Relaxed structures: Pbcn Mo2C(010) on P21/m HfSe3(001)

4 cells of Mo2C(010) on 5 of HfSe3(001), with [001] along [100]; the film is strained by +3.2% and −1.4% in the plane and −0.7% along its normal. The learned potential PET-MAD placed the film on the substrate, for up to three pairs of terminations. DFT then relaxed up to 6 Å on each side of the interface, with the rest of the substrate held and the rest of the film rigid, and the same atoms of each slab alone.

The interface (32 C, 30 Hf, 64 Mo and 90 Se atoms), relaxed in r2SCAN+rVV10:
216
Lattice="0 5.3766 0 -18.6152 0 0 0 0 51.2" pbc="T T F"
Se -17.691 2.143 6.72
Se -13.968 2.143 6.72
Se -10.245 2.143 6.72
Se -6.521 2.143 6.72
Se -2.799 2.143 6.72
Se -17.683 5.163 6.699
Se -13.96 5.163 6.699
Se -10.237 5.163 6.699
Se -6.514 5.163 6.699
Se -2.791 5.163 6.699
Hf -15.826 0.96 8.321
Hf -12.102 0.96 8.321
Hf -8.38 0.96 8.321
Hf -4.657 0.96 8.321
Hf -0.933 0.96 8.321
Se -15.823 3.65 9.31
Se -12.1 3.65 9.31
Se -8.377 3.65 9.31
Se -4.654 3.65 9.31
Se -0.93 3.65 9.31
Se -17.686 0.956 10.291
Se -13.963 0.956 10.291
Se -10.239 0.956 10.291
Se -6.516 0.956 10.291
Se -2.793 0.956 10.291
Hf -17.684 3.645 11.278
Hf -13.961 3.645 11.278
Hf -10.238 3.645 11.278
Hf -6.515 3.645 11.278
Hf -2.792 3.645 11.278
Se -15.823 2.452 12.875
Se -12.1 2.452 12.875
Se -8.377 2.452 12.875
Se -4.654 2.452 12.875
Se -0.931 2.452 12.875
Se -15.823 4.816 12.907
Se -12.1 4.816 12.907
Se -8.377 4.816 12.907
Se -4.654 4.816 12.907
Se -0.931 4.816 12.907
Se -17.684 1.014 16.118
Se -13.961 1.014 16.118
Se -10.238 1.014 16.118
Se -6.515 1.014 16.118
Se -2.792 1.014 16.118
Se -17.684 3.378 16.15
Se -13.961 3.378 16.15
Se -10.238 3.378 16.15
Se -6.515 3.378 16.15
Se -2.792 3.378 16.15
Hf -15.823 2.184 17.747
Hf -12.1 2.184 17.747
Hf -8.377 2.184 17.747
Hf -4.654 2.184 17.747
Hf -0.931 2.184 17.747
Se -15.823 4.875 18.726
Se -12.1 4.875 18.726
Se -8.377 4.875 18.726
Se -4.654 4.875 18.726
Se -0.931 4.875 18.726
Se -17.684 2.185 19.714
Se -13.961 2.185 19.714
Se -10.238 2.185 19.714
Se -6.515 2.185 19.714
Se -2.792 2.185 19.714
Hf -17.684 4.876 20.693
Hf -13.961 4.876 20.693
Hf -10.238 4.876 20.693
Hf -6.515 4.876 20.693
Hf -2.792 4.876 20.693
Se -15.823 0.67 22.323
Se -12.1 0.67 22.323
Se -8.377 0.67 22.323
Se -4.654 0.67 22.323
Se -0.931 0.67 22.323
Se -15.823 3.683 22.29
Se -12.1 3.683 22.29
Se -8.377 3.683 22.29
Se -4.654 3.683 22.29
Se -0.931 3.683 22.29
Se -17.684 2.244 25.533
Se -13.961 2.244 25.533
Se -10.238 2.244 25.533
Se -6.515 2.244 25.533
Se -2.792 2.244 25.533
Se -17.684 4.609 25.565
Se -13.961 4.609 25.565
Se -10.238 4.609 25.565
Se -6.515 4.609 25.565
Se -2.792 4.609 25.565
Hf -15.823 3.415 27.163
Hf -12.1 3.415 27.163
Hf -8.377 3.415 27.163
Hf -4.654 3.415 27.163
Hf -0.931 3.415 27.163
Se -0.776 0.719 28.049
Se -8.434 0.8 28.132
Se -4.646 0.755 28.133
Se -15.783 0.707 28.201
Se -12.2 0.732 28.163
Se -17.661 3.365 29.092
Se -2.828 3.401 29.129
Se -13.951 3.402 29.183
Se -10.217 3.5 29.181
Se -6.486 3.584 29.16
Hf -2.575 0.709 29.93
Hf -10.396 0.907 30.06
Hf -6.579 1.079 30.075
Hf -17.646 0.641 30.178
Hf -14.034 0.71 30.242
Se -0.938 4.623 31.446
Se -8.495 0.039 31.564
Se -4.524 0.628 31.596
Se -0.832 1.934 31.674
Se -15.863 4.641 31.692
Se -12.044 5.058 31.837
Se -15.853 1.968 31.87
Se -11.958 2.365 31.86
Se -7.306 2.688 32.228
Se -3.618 3.272 32.784
Mo -12.922 1.161 33.993
Mo -8.317 1.188 33.984
Mo -15.383 3.392 34.037
Mo -1.373 3.467 34.023
C -0.109 5.043 33.991
Mo -3.765 1.25 34.138
Mo -17.594 1.26 34.062
Mo -10.774 3.359 34.083
C -9.554 4.921 34.059
C -14.15 4.973 34.074
Mo -6.042 3.412 34.206
C -4.994 5.058 34.159
C -14.152 2.271 35.319
C -9.528 2.253 35.31
C -0.193 2.313 35.301
Mo -15.375 0.572 35.443
Mo -10.785 0.553 35.401
Mo -1.453 0.569 35.383
Mo -12.943 3.981 35.425
Mo -3.581 4.004 35.37
Mo -17.528 4.052 35.364
Mo -6.227 0.586 35.469
C -4.912 2.279 35.485
Mo -8.354 3.993 35.481
C -2.526 4.972 36.928
Mo -17.701 1.405 36.958
Mo -13.049 1.385 36.964
Mo -8.448 1.388 36.977
Mo -3.76 1.361 37.034
Mo -15.292 3.185 36.962
Mo -10.669 3.16 36.971
Mo -1.3 3.202 36.951
C -16.5 4.983 36.953
C -11.856 4.967 36.961
C -7.237 4.951 37.003
Mo -5.99 3.18 37.052
Mo -15.326 0.532 38.425
Mo -10.681 0.523 38.42
Mo -6.034 0.515 38.435
Mo -1.345 0.522 38.407
C -16.509 2.296 38.417
C -11.861 2.279 38.437
C -7.224 2.272 38.437
C -2.522 2.293 38.405
Mo -13.044 4.039 38.419
Mo -8.42 4.024 38.428
Mo -17.686 4.061 38.407
Mo -3.719 4.059 38.419
Mo -17.645 1.354 39.976
Mo -12.991 1.354 39.976
Mo -8.337 1.354 39.976
Mo -3.683 1.354 39.976
Mo -15.376 3.217 39.976
Mo -10.723 3.217 39.976
Mo -6.069 3.217 39.976
Mo -1.415 3.217 39.976
C -14.184 4.974 39.955
C -9.531 4.974 39.955
C -4.877 4.974 39.955
C -0.223 4.974 39.955
Mo -15.381 0.495 41.416
Mo -10.727 0.495 41.416
Mo -6.073 0.495 41.416
Mo -1.419 0.495 41.416
C -14.185 2.284 41.411
C -9.531 2.284 41.411
C -4.877 2.284 41.411
C -0.223 2.284 41.411
Mo -17.643 4.072 41.416
Mo -12.989 4.072 41.416
Mo -8.335 4.072 41.416
Mo -3.681 4.072 41.416
Mo -17.769 1.352 42.987
Mo -13.115 1.352 42.987
Mo -8.461 1.352 42.987
Mo -3.808 1.352 42.987
Mo -15.257 3.216 42.987
Mo -10.604 3.216 42.987
Mo -5.95 3.216 42.987
Mo -1.296 3.216 42.987
C -16.514 4.971 43.012
C -11.86 4.971 43.012
C -7.207 4.971 43.012
C -2.553 4.971 43.012
Mo -15.29 0.698 44.191
Mo -10.636 0.698 44.191
Mo -5.983 0.698 44.191
Mo -1.329 0.698 44.191
Mo -17.737 3.865 44.191
Mo -13.083 3.865 44.191
Mo -8.429 3.865 44.191
Mo -3.776 3.865 44.191
C -16.508 2.285 44.501
C -11.854 2.285 44.501
C -7.2 2.285 44.501
C -2.546 2.285 44.501

The strained slab of Pbcn Mo2C(010) alone (32 C and 64 Mo atoms), relaxed in r2SCAN+rVV10:
96
Lattice="0 5.3766 0 -18.6152 0 0 0 0 24" pbc="T T F"
C -14.139 4.991 6.713
C -9.485 4.991 6.713
C -4.831 4.991 6.713
C -0.177 4.991 6.713
Mo -17.551 1.204 6.995
Mo -12.897 1.204 6.995
Mo -8.244 1.204 6.994
Mo -3.59 1.204 6.995
Mo -15.38 3.403 6.994
Mo -10.726 3.402 6.994
Mo -6.072 3.402 6.994
Mo -1.419 3.403 6.994
Mo -15.397 0.548 8.178
Mo -10.743 0.548 8.178
Mo -6.089 0.548 8.178
Mo -1.435 0.548 8.178
C -14.139 2.303 8.16
C -9.485 2.303 8.16
C -4.831 2.303 8.16
C -0.177 2.303 8.16
Mo -17.535 4.058 8.178
Mo -12.881 4.058 8.178
Mo -8.227 4.058 8.178
Mo -3.573 4.058 8.178
C -16.466 4.992 9.747
C -11.812 4.992 9.747
C -7.158 4.992 9.747
C -2.504 4.992 9.747
Mo -17.696 1.424 9.787
Mo -13.043 1.424 9.787
Mo -8.389 1.424 9.787
Mo -3.735 1.424 9.787
Mo -15.235 3.183 9.786
Mo -10.581 3.182 9.786
Mo -5.928 3.183 9.787
Mo -1.274 3.183 9.786
Mo -15.279 0.538 11.219
Mo -10.625 0.538 11.219
Mo -5.971 0.538 11.219
Mo -1.317 0.538 11.219
C -16.465 2.304 11.231
C -11.812 2.304 11.231
C -7.158 2.304 11.231
C -2.504 2.304 11.231
Mo -17.653 4.069 11.219
Mo -12.999 4.069 11.219
Mo -8.345 4.069 11.22
Mo -3.692 4.069 11.219
Mo -17.599 1.372 12.777
Mo -12.946 1.372 12.777
Mo -8.292 1.372 12.777
Mo -3.638 1.372 12.777
Mo -15.331 3.235 12.777
Mo -10.677 3.235 12.777
Mo -6.024 3.235 12.777
Mo -1.37 3.235 12.777
C -14.139 4.992 12.756
C -9.485 4.992 12.756
C -4.832 4.992 12.756
C -0.178 4.992 12.756
Mo -15.336 0.513 14.217
Mo -10.682 0.513 14.217
Mo -6.028 0.513 14.217
Mo -1.374 0.513 14.217
C -14.14 2.302 14.212
C -9.486 2.302 14.212
C -4.832 2.302 14.212
C -0.178 2.302 14.212
Mo -17.597 4.09 14.217
Mo -12.944 4.09 14.217
Mo -8.29 4.09 14.217
Mo -3.636 4.09 14.217
Mo -17.724 1.37 15.788
Mo -13.07 1.37 15.788
Mo -8.416 1.37 15.788
Mo -3.763 1.37 15.788
Mo -15.212 3.234 15.788
Mo -10.558 3.234 15.788
Mo -5.904 3.234 15.788
Mo -1.251 3.234 15.788
C -16.469 4.989 15.812
C -11.815 4.989 15.812
C -7.161 4.989 15.812
C -2.508 4.989 15.812
Mo -15.245 0.716 16.992
Mo -10.591 0.716 16.992
Mo -5.938 0.716 16.992
Mo -1.284 0.716 16.992
Mo -17.692 3.883 16.992
Mo -13.038 3.883 16.992
Mo -8.384 3.883 16.992
Mo -3.73 3.883 16.992
C -16.462 2.303 17.302
C -11.809 2.303 17.302
C -7.155 2.303 17.302
C -2.501 2.303 17.302

The interface (32 C, 30 Hf, 64 Mo and 90 Se atoms), relaxed in r2SCAN+rVV10:
216
Lattice="0 5.3766 0 -18.6152 0 0 0 0 51.2" pbc="T T F"
Se -17.691 2.143 6.779
Se -13.968 2.143 6.779
Se -10.245 2.143 6.779
Se -6.521 2.143 6.779
Se -2.799 2.143 6.779
Se -17.683 5.163 6.758
Se -13.96 5.163 6.758
Se -10.237 5.163 6.758
Se -6.514 5.163 6.758
Se -2.791 5.163 6.758
Hf -15.826 0.96 8.38
Hf -12.102 0.96 8.38
Hf -8.38 0.96 8.38
Hf -4.657 0.96 8.38
Hf -0.933 0.96 8.38
Se -15.823 3.65 9.369
Se -12.1 3.65 9.369
Se -8.377 3.65 9.369
Se -4.654 3.65 9.369
Se -0.93 3.65 9.369
Se -17.686 0.956 10.349
Se -13.963 0.956 10.349
Se -10.239 0.956 10.349
Se -6.516 0.956 10.349
Se -2.793 0.956 10.349
Hf -17.684 3.645 11.336
Hf -13.961 3.645 11.336
Hf -10.238 3.645 11.336
Hf -6.515 3.645 11.336
Hf -2.792 3.645 11.336
Se -15.823 2.452 12.934
Se -12.1 2.452 12.934
Se -8.377 2.452 12.934
Se -4.654 2.452 12.934
Se -0.931 2.452 12.934
Se -15.823 4.816 12.966
Se -12.1 4.816 12.966
Se -8.377 4.816 12.966
Se -4.654 4.816 12.966
Se -0.931 4.816 12.966
Se -17.684 1.014 16.177
Se -13.961 1.014 16.177
Se -10.238 1.014 16.177
Se -6.515 1.014 16.177
Se -2.792 1.014 16.177
Se -17.684 3.378 16.209
Se -13.961 3.378 16.209
Se -10.238 3.378 16.209
Se -6.515 3.378 16.209
Se -2.792 3.378 16.209
Hf -15.823 2.184 17.806
Hf -12.1 2.184 17.806
Hf -8.377 2.184 17.806
Hf -4.654 2.184 17.806
Hf -0.931 2.184 17.806
Se -15.823 4.875 18.785
Se -12.1 4.875 18.785
Se -8.377 4.875 18.785
Se -4.654 4.875 18.785
Se -0.931 4.875 18.785
Se -17.684 2.185 19.773
Se -13.961 2.185 19.773
Se -10.238 2.185 19.773
Se -6.515 2.185 19.773
Se -2.792 2.185 19.773
Hf -17.684 4.876 20.752
Hf -13.961 4.876 20.752
Hf -10.238 4.876 20.752
Hf -6.515 4.876 20.752
Hf -2.792 4.876 20.752
Se -15.823 3.683 22.349
Se -12.1 3.683 22.349
Se -8.377 3.683 22.349
Se -4.654 3.683 22.349
Se -0.931 3.683 22.349
Se -15.823 0.67 22.381
Se -12.1 0.67 22.381
Se -8.377 0.67 22.381
Se -4.654 0.67 22.381
Se -0.931 0.67 22.381
Se -17.684 2.244 25.592
Se -13.961 2.244 25.592
Se -10.238 2.244 25.592
Se -6.515 2.244 25.592
Se -2.792 2.244 25.592
Se -17.684 4.609 25.624
Se -13.961 4.609 25.624
Se -10.238 4.609 25.624
Se -6.515 4.609 25.624
Se -2.792 4.609 25.624
Hf -15.823 3.415 27.222
Hf -12.1 3.415 27.222
Hf -8.377 3.415 27.222
Hf -4.654 3.415 27.222
Hf -0.931 3.415 27.222
Se -8.365 0.703 28.189
Se -12.11 0.751 28.189
Se -4.643 0.692 28.279
Se -0.93 0.727 28.332
Se -15.832 0.761 28.278
Se -10.238 3.412 29.112
Se -6.522 3.304 29.168
Se -2.799 3.372 29.211
Se -17.677 3.456 29.212
Se -13.954 3.521 29.169
Hf -10.237 0.724 30.104
Hf -6.545 0.533 30.209
Hf -13.929 0.914 30.208
Hf -2.823 0.657 30.333
Hf -17.652 0.794 30.333
Se -11.944 2.33 31.496
Se -8.529 4.49 31.495
Se -15.728 2.364 31.597
Se -4.748 4.458 31.599
Se -8.41 1.82 31.792
Se -0.974 2.119 31.751
Se -0.885 4.718 31.76
Se -12.062 5.001 31.79
Se -4.892 1.803 32.009
Se -15.573 5.018 32.017
Mo -16.271 1.531 33.912
Mo -11.71 1.511 33.88
Mo -6.835 1.715 33.911
Mo -2.24 1.665 33.944
Mo -18.216 5.148 33.947
Mo -13.628 5.099 33.913
Mo -8.75 5.304 33.881
Mo -4.189 5.283 33.913
C -17.279 3.347 33.967
C -12.652 3.327 34.038
C -7.805 3.49 34.036
C -3.181 3.467 33.966
C -10.23 0.719 35.2
C -14.938 0.657 35.318
C -0.923 0.718 35.307
C -5.522 0.78 35.316
Mo -13.71 2.381 35.478
Mo -18.364 2.457 35.488
Mo -9.016 2.483 35.469
Mo -4.367 2.532 35.49
Mo -16.09 4.279 35.491
Mo -11.441 4.331 35.468
Mo -6.749 4.432 35.48
Mo -2.095 4.356 35.489
Mo -16.081 1.613 36.875
Mo -11.406 1.612 36.86
Mo -2.116 1.647 36.869
Mo -6.771 1.674 36.864
C -14.879 3.372 36.934
C -10.229 3.407 36.897
C -5.578 3.441 36.933
C -0.921 3.406 36.946
Mo -13.687 5.138 36.865
Mo -18.343 5.166 36.87
Mo -9.052 5.201 36.86
Mo -4.377 5.2 36.874
C -17.209 0.711 38.433
C -12.549 0.708 38.416
C -7.908 0.729 38.416
C -3.248 0.725 38.433
Mo -18.39 2.471 38.427
Mo -13.727 2.462 38.42
Mo -9.074 2.492 38.393
Mo -4.42 2.49 38.411
Mo -16.039 4.323 38.411
Mo -11.384 4.32 38.392
Mo -6.732 4.349 38.42
Mo -2.068 4.342 38.427
Mo -16.026 1.65 39.895
Mo -11.372 1.65 39.895
Mo -6.718 1.65 39.895
Mo -2.064 1.65 39.895
C -17.21 3.408 39.901
C -12.557 3.408 39.901
C -7.903 3.408 39.901
C -3.249 3.408 39.901
Mo -18.394 5.166 39.893
Mo -13.741 5.166 39.893
Mo -9.087 5.166 39.893
Mo -4.433 5.166 39.893
C -14.884 0.717 41.397
C -10.23 0.717 41.397
C -5.577 0.717 41.397
C -0.923 0.717 41.397
Mo -18.356 2.475 41.425
Mo -13.702 2.475 41.425
Mo -9.048 2.475 41.425
Mo -4.394 2.475 41.425
Mo -16.069 4.336 41.428
Mo -11.415 4.336 41.428
Mo -6.761 4.336 41.428
Mo -2.107 4.336 41.428
Mo -16.064 1.651 42.88
Mo -11.411 1.651 42.88
Mo -6.757 1.651 42.88
Mo -2.103 1.651 42.88
C -14.885 3.404 42.941
C -10.231 3.404 42.941
C -5.577 3.404 42.941
C -0.923 3.404 42.941
Mo -18.353 5.152 42.875
Mo -13.699 5.152 42.875
Mo -9.046 5.152 42.875
Mo -4.392 5.152 42.875
Mo -18.164 2.47 44.237
Mo -13.511 2.47 44.237
Mo -8.857 2.47 44.237
Mo -4.203 2.47 44.237
Mo -16.266 4.334 44.236
Mo -11.612 4.334 44.236
Mo -6.958 4.334 44.236
Mo -2.305 4.334 44.236
C -17.213 0.715 44.456
C -12.559 0.715 44.456
C -7.905 0.715 44.456
C -3.252 0.715 44.456

The strained slab of Pbcn Mo2C(010) alone (32 C and 64 Mo atoms), relaxed in r2SCAN+rVV10:
96
Lattice="0 5.3766 0 -18.6152 0 0 0 0 24" pbc="T T F"
C -17.207 3.406 6.675
C -12.553 3.406 6.675
C -7.9 3.406 6.675
C -3.246 3.406 6.675
Mo -16.316 1.615 6.843
Mo -11.662 1.615 6.843
Mo -7.009 1.615 6.843
Mo -2.355 1.615 6.843
Mo -18.098 5.197 6.843
Mo -13.444 5.198 6.843
Mo -8.79 5.197 6.843
Mo -4.136 5.197 6.843
C -14.88 0.718 8.143
C -10.227 0.718 8.143
C -5.573 0.718 8.143
C -0.919 0.718 8.143
Mo -18.318 2.445 8.305
Mo -13.664 2.445 8.304
Mo -9.01 2.445 8.305
Mo -4.356 2.445 8.305
Mo -16.097 4.367 8.305
Mo -11.443 4.367 8.305
Mo -6.79 4.367 8.305
Mo -2.136 4.367 8.305
Mo -16.069 1.648 9.711
Mo -11.415 1.648 9.711
Mo -6.761 1.648 9.711
Mo -2.108 1.648 9.711
C -14.88 3.406 9.736
C -10.226 3.406 9.736
C -5.573 3.406 9.736
C -0.919 3.406 9.736
Mo -18.345 5.164 9.711
Mo -13.692 5.164 9.711
Mo -9.038 5.164 9.711
Mo -4.384 5.164 9.711
C -17.207 0.718 11.258
C -12.553 0.718 11.258
C -7.899 0.718 11.258
C -3.245 0.718 11.258
Mo -18.389 2.48 11.256
Mo -13.736 2.48 11.256
Mo -9.082 2.48 11.256
Mo -4.428 2.48 11.256
Mo -16.026 4.332 11.256
Mo -11.372 4.332 11.256
Mo -6.718 4.332 11.256
Mo -2.064 4.332 11.256
Mo -16.023 1.649 12.732
Mo -11.369 1.649 12.732
Mo -6.715 1.649 12.732
Mo -2.062 1.649 12.732
C -17.208 3.406 12.739
C -12.554 3.406 12.739
C -7.9 3.406 12.739
C -3.246 3.406 12.739
Mo -18.392 5.165 12.73
Mo -13.738 5.165 12.73
Mo -9.084 5.165 12.73
Mo -4.43 5.165 12.73
C -14.881 0.716 14.235
C -10.228 0.716 14.235
C -5.574 0.716 14.235
C -0.92 0.716 14.235
Mo -18.353 2.474 14.263
Mo -13.699 2.474 14.263
Mo -9.046 2.474 14.263
Mo -4.392 2.474 14.263
Mo -16.066 4.335 14.266
Mo -11.412 4.335 14.266
Mo -6.759 4.335 14.266
Mo -2.105 4.335 14.266
Mo -16.062 1.65 15.718
Mo -11.408 1.65 15.718
Mo -6.754 1.65 15.718
Mo -2.1 1.65 15.718
Mo -18.351 5.151 15.712
Mo -13.697 5.151 15.712
Mo -9.043 5.151 15.712
Mo -4.389 5.151 15.712
C -14.882 3.403 15.778
C -10.228 3.403 15.778
C -5.574 3.403 15.778
C -0.921 3.403 15.778
Mo -18.162 2.469 17.075
Mo -13.508 2.469 17.075
Mo -8.854 2.469 17.075
Mo -4.2 2.469 17.075
Mo -16.263 4.333 17.073
Mo -11.609 4.333 17.073
Mo -6.956 4.333 17.073
Mo -2.302 4.333 17.073
C -17.21 0.714 17.293
C -12.557 0.714 17.293
C -7.903 0.714 17.293
C -3.249 0.714 17.293
